Relaxed structures: Sr0.5Ca0.5ZrO3/KNbO3 on Ba0.5Sr0.5TiO3(001)

Each layer is strained to the substrate's lattice, and an alloy is one ordered cell. In a superlattice, the layers' middles were held while the interfaces relaxed.

Bulk Sr0.5Ca0.5ZrO3, strained in its (001) plane, started from a⁻a⁻c⁺ tilts (Sr0.5Ca0.5ZrO3), relaxed in r2SCAN:
{"group": "P2_1/m", "cell": {"a": 5.586, "b": 8.316, "c": 5.586, "beta": 90.0}, "sites": [["Ca", "2e", 0.002, 0.75, 0.4677], ["O", "2e", 0.0632, 0.75, 0.0495], ["O", "2e", 0.4159, 0.75, 0.4988], ["O", "4f", 0.1901, 0.0533, 0.3099], ["O", "4f", 0.3108, 0.0253, 0.8104], ["Sr", "2e", 0.4925, 0.25, 0.0335], ["Zr", "2a", 0, 0, 0], ["Zr", "2d", 0.5, 0, 0.5]]}

Bulk Sr0.5Ca0.5ZrO3, strained in its (001) plane, started from a⁻a⁻c⁻ tilts (Sr0.5Ca0.5ZrO3), relaxed in r2SCAN:
{"group": "P2/c", "cell": {"a": 5.586, "b": 5.586, "c": 8.372, "beta": 90.08}, "sites": [["Ca", "2f", 0.5, 0.0138, 0.75], ["O", "2e", 0, 0.0455, 0.75], ["O", "2f", 0.5, 0.4346, 0.75], ["O", "4g", 0.1843, 0.3162, 0.0195], ["O", "4g", 0.3199, 0.1809, 0.4691], ["Sr", "2e", 0, 0.4956, 0.75], ["Zr", "2a", 0, 0, 0], ["Zr", "2b", 0.5, 0.5, 0]]}

A superlattice of the two layers (6 Ca, 11 K, 11 Nb, 72 O, 7 Sr and 13 Zr atoms), relaxed in r2SCAN:
120
Lattice="5.586 0 0 0 5.586 0 0 0 49.1053" pbc="T T T"
O 4.488 3.958 0.032
O 0.092 0.035 1.962
K 0.005 2.755 2.043
K 2.807 5.538 2.037
O 2.729 2.78 2.059
O 4.214 1.42 4.005
Nb 2.796 2.696 4.001
O 1.405 4.216 4.038
O 4.193 4.223 3.984
Nb 0.013 5.498 4.035
O 1.394 1.412 4.059
K 0.002 2.774 6.033
O 2.808 2.805 6.038
K 2.799 5.566 6.033
O 5.577 5.584 6.017
Nb 0 0 8.028
O 1.396 1.397 8.027
O 4.189 1.396 8.029
Nb 2.793 2.793 8.028
O 1.397 4.19 8.027
O 4.19 4.189 8.029
O 0.001 0 10.035
K 2.793 0 10.035
K 0 2.793 10.035
O 2.792 2.793 10.035
Nb 0 0 12.042
O 1.396 1.397 12.043
O 4.189 1.396 12.042
Nb 2.793 2.793 12.042
O 1.397 4.19 12.043
O 4.19 4.189 12.042
K 2.793 0 14.049
O 5.585 0 14.049
K 0 2.793 14.049
O 2.794 2.793 14.049
Nb 0.075 0.011 16.048
O 1.357 1.408 16.04
O 1.36 4.181 16.043
O 4.153 1.387 16.056
Nb 2.864 2.803 16.051
O 4.153 4.199 16.062
K 2.801 0.023 18.029
K 0.008 2.816 18.045
O 2.747 2.782 18.047
O 0.01 0.004 18.051
O 4.171 1.385 20.023
O 4.152 4.21 20.016
Nb 5.574 0.077 20.062
O 1.433 1.34 20.136
Nb 2.793 2.878 20.062
O 1.378 4.178 20.099
O 2.876 2.786 22.007
O 5.449 5.545 22.008
Sr 2.791 0.092 22.052
K 5.58 2.836 22.087
O 1.768 4.549 23.961
O 1.053 1.726 24.111
O 3.842 1.041 24.175
Zr 2.773 2.777 24.212
Zr 0.025 5.564 24.207
O 4.49 3.878 24.647
Ca 0.076 2.612 26.243
Sr 2.849 5.431 26.227
O 0.286 0.228 26.268
O 2.398 2.789 26.271
O 4.573 3.813 27.934
O 3.843 1.03 28.14
Zr 2.827 2.794 28.345
Zr 0.004 5.577 28.344
O 1.754 4.522 28.521
O 1.081 1.719 28.76
Sr 2.753 0.185 30.402
O 3.273 2.799 30.41
Ca 5.584 2.97 30.387
O 5.237 5.304 30.408
O 1.062 1.731 32.029
O 1.736 4.527 32.262
Zr 0 0 32.473
Zr 2.793 2.793 32.473
O 3.85 1.059 32.684
O 4.524 3.855 32.916
O 0.353 0.277 34.552
Ca 0.011 2.613 34.552
O 2.323 2.786 34.552
Sr 2.835 5.399 34.552
O 4.524 3.855 36.187
O 3.85 1.059 36.42
Zr 0 0 36.631
Zr 2.793 2.793 36.631
O 1.736 4.527 36.842
O 1.062 1.731 37.075
Sr 2.751 0.187 38.71
O 3.263 2.8 38.71
Ca 5.575 2.973 38.71
O 5.233 5.309 38.71
O 1.061 1.732 40.336
O 1.73 4.529 40.58
Zr 5.581 0.008 40.783
Zr 2.791 2.797 40.779
O 3.844 1.061 40.985
O 4.518 3.862 41.237
O 0.335 0.297 42.863
Ca 0.001 2.632 42.879
O 2.316 2.777 42.854
Sr 2.83 5.408 42.857
O 4.505 3.873 44.52
O 3.826 1.063 44.751
Zr 5.582 0.016 44.934
Zr 2.761 2.794 44.921
O 1.739 4.559 45.094
O 1.016 1.775 45.373
Sr 2.749 0.139 47.004
O 3.18 2.828 46.994
O 5.311 5.368 47.027
Ca 5.529 2.969 47.08
O 1.138 1.564 48.694
O 1.567 4.423 48.84
Nb 5.549 0.002 49.093
O 3.986 1.107 49.064
Zr 2.793 2.815 49.057
